Relaxed crystal structures

KFe2S2 (I4/mmm), relaxed in r2SCAN+rVV10:
{"group": "I4/mmm", "cell": {"a": 3.748, "c": 13.435}, "sites": [["K", "2a", 0, 0, 0], ["Fe", "4d", 0, 0.5, 0.25], ["S", "4e", 0, 0, 0.3566]]}

KFe2S2 (I4/mmm), relaxed in LDA:
{"group": "I4/mmm", "cell": {"a": 3.593, "c": 12.258}, "sites": [["K", "2a", 0, 0, 0], ["Fe", "4d", 0, 0.5, 0.25], ["S", "4e", 0, 0, 0.3443]]}

FeTiS2 (P-3m1), relaxed in r2SCAN+rVV10:
{"group": "P-3m1", "cell": {"a": 3.378, "c": 5.995}, "sites": [["Ti", "1a", 0, 0, 0], ["Fe", "1b", 0, 0, 0.5], ["S", "2d", "1/3", "2/3", 0.253]]}

NaFe4S4 (Cm), relaxed in r2SCAN+rVV10:
{"group": "Cm", "cell": {"a": 7.373, "b": 7.378, "c": 6.727, "beta": 106.96}, "sites": [["Na", "2a", 0.1054, 0, 0.4215], ["Fe", "2a", 0.2256, 0, -0.0292], ["Fe", "2a", 0.7468, 0, -0.0291], ["Fe", "4b", -0.0142, 0.2382, -0.0307], ["S", "4b", 0.294, 0.2498, 0.1876], ["S", "2a", 0.9187, 0, 0.7237], ["S", "2a", 0.4322, 0, 0.7646]]}

FeS (P4/nmm), relaxed in r2SCAN+rVV10:
{"group": "P4/nmm", "origin": 1, "cell": {"a": 3.824, "c": 5.024}, "sites": [["Fe", "2a", 0, 0, 0], ["S", "2c", 0, 0.5, 0.2506]]}

CuFe4S4 (Pmm2), relaxed in r2SCAN+rVV10:
{"group": "Pmm2", "cell": {"a": 5.188, "b": 5.194, "c": 5.667}, "sites": [["Cu", "1a", 0, 0, 0], ["Fe", "4i", 0.257, 0.2361, 0.3401], ["S", "1a", 0, 0, 0.6086], ["S", "1b", 0, 0.5, 0.1018], ["S", "1c", 0.5, 0, 0.0555], ["S", "1d", 0.5, 0.5, 0.5783]]}

CuFe4S4 (Pmmn), relaxed in r2SCAN+rVV10:
{"group": "Pmmn", "origin": 1, "cell": {"a": 5.188, "b": 10.359, "c": 5.679}, "sites": [["Cu", "2a", 0, 0, 0.3437], ["Fe", "8g", 0.2564, 0.1181, 0.0028], ["S", "2a", 0, 0, 0.7339], ["S", "2b", 0, 0.5, 0.7138], ["S", "4e", 0, 0.2499, 0.2383]]}

BaFe2S3 (Cmcm), relaxed in r2SCAN+rVV10:
{"group": "Cmcm", "cell": {"a": 8.751, "b": 11.487, "c": 5.223}, "sites": [["Ba", "4c", 0.5, 0.1909, 0.25], ["Fe", "8e", 0.3524, 0.5, 0], ["S", "4c", 0.5, 0.6248, 0.25], ["S", "8g", 0.2096, 0.3811, 0.25]]}

NaFe4S4 (Cmmm), relaxed in r2SCAN+rVV10:
{"group": "Cmmm", "cell": {"a": 5.191, "b": 13.11, "c": 5.16}, "sites": [["Na", "2a", 0, 0, 0], ["Fe", "8m", 0.25, 0.25, 0.2671], ["S", "4i", 0, 0.3535, 0], ["S", "4j", 0, 0.1299, 0.5]]}

NaFe4S4 (Cmmm), relaxed in LDA:
{"group": "Cmmm", "cell": {"a": 5.019, "b": 11.469, "c": 5.019}, "sites": [["Na", "2a", 0, 0, 0], ["Fe", "8m", 0.25, 0.25, 0.2496], ["S", "4i", 0, 0.3525, 0], ["S", "4j", 0, 0.1481, 0.5]]}

NaFe4S4 (Cmmm), relaxed in r2SCAN+rVV10:
{"group": "Cmmm", "cell": {"a": 5.211, "b": 23.694, "c": 5.203}, "sites": [["Na", "2b", 0.5, 0, 0], ["Na", "2d", 0, 0, 0.5], ["Fe", "16r", 0.2669, 0.1366, 0.247], ["S", "4i", 0, 0.0765, 0], ["S", "4j", 0, 0.4308, 0.5], ["S", "4i", 0, 0.299, 0], ["S", "4j", 0, 0.1906, 0.5]]}

NaFe4S4 (P2/m), relaxed in r2SCAN+rVV10:
{"group": "P2/m", "cell": {"a": 5.228, "b": 5.161, "c": 6.696, "beta": 103.74}, "sites": [["Na", "1a", 0, 0, 0], ["Fe", "2k", 0, 0.2676, 0.5], ["Fe", "2l", 0.5, 0.2681, 0.5], ["S", "2n", 0.1769, 0.5, 0.2575], ["S", "2m", 0.685, 0, 0.2939]]}

NaFe4S4 (P1), relaxed in r2SCAN+rVV10:
{"group": "P1", "cell": {"a": 5.222, "b": 5.208, "c": 6.753, "alpha": 98.9, "beta": 103.78, "gamma": 90.08}, "sites": [["Na", "1a", 0.098, 0.098, 0.451], ["Fe", "1a", 0.1776, 0.268, -0.0029], ["Fe", "1a", 0.7119, 0.2676, -0.0038], ["Fe", "1a", 0.1766, 0.7579, -0.0055], ["Fe", "1a", 0.7124, 0.7574, -0.0036], ["S", "1a", 0.0211, 0.5625, 0.2428], ["S", "1a", 0.508, 0.0533, 0.1999], ["S", "1a", 0.8687, 0.9655, 0.7576], ["S", "1a", 0.3819, 0.4716, 0.789]]}
